Relaxed crystal structures

ScAl3C3 (R3m), relaxed in r2SCAN+rVV10:
{"group": "R3m", "cell": {"a": 3.346, "c": 25.132}, "sites": [["Sc", "3a", 0, 0, 0], ["Al", "3a", 0, 0, 0.4197], ["Al", "3a", 0, 0, 0.8244], ["Al", "3a", 0, 0, 0.5811], ["C", "3a", 0, 0, 0.7307], ["C", "3a", 0, 0, 0.5017], ["C", "3a", 0, 0, 0.2819]]}

ScAl3C3 (R-3m), relaxed in r2SCAN+rVV10:
{"group": "R-3m", "cell": {"a": 3.332, "c": 50.728}, "sites": [["Sc", "3a", 0, 0, 0], ["Sc", "3b", 0, 0, 0.5], ["Al", "6c", 0, 0, 0.7092], ["Al", "6c", 0, 0, 0.4135], ["Al", "6c", 0, 0, 0.7903], ["C", "6c", 0, 0, 0.3622], ["C", "6c", 0, 0, 0.7491], ["C", "6c", 0, 0, 0.1383]]}

ScB3C3 (P63/mcm), relaxed in r2SCAN+rVV10:
{"group": "P6_3/mcm", "cell": {"a": 4.698, "c": 7.494}, "sites": [["Sc", "2b", 0, 0, 0], ["B", "6g", 0.3427, 0, 0.25], ["C", "6g", 0.6711, 0, 0.25]]}

ScB3C3 (P6322), relaxed in r2SCAN+rVV10:
{"group": "P6_322", "cell": {"a": 4.69, "c": 7.516}, "sites": [["Sc", "2c", "1/3", "2/3", 0.25], ["B", "6g", 0.3289, 0, 0], ["C", "6g", 0.6636, 0, 0]]}

Lu3BC3 (P4/mmm), relaxed in r2SCAN+rVV10:
{"group": "P4/mmm", "cell": {"a": 3.484, "c": 7.908}, "sites": [["Lu", "1a", 0, 0, 0], ["Lu", "2h", 0.5, 0.5, 0.2879], ["B", "1b", 0, 0, 0.5], ["C", "1c", 0.5, 0.5, 0], ["C", "2g", 0, 0, 0.3152]]}

YAl3C3 (R3m), relaxed in r2SCAN+rVV10:
{"group": "R3m", "cell": {"a": 3.419, "c": 25.99}, "sites": [["Y", "3a", 0, 0, 0], ["Al", "3a", 0, 0, 0.4234], ["Al", "3a", 0, 0, 0.8248], ["Al", "3a", 0, 0, 0.5784], ["C", "3a", 0, 0, 0.7353], ["C", "3a", 0, 0, 0.5019], ["C", "3a", 0, 0, 0.2777]]}
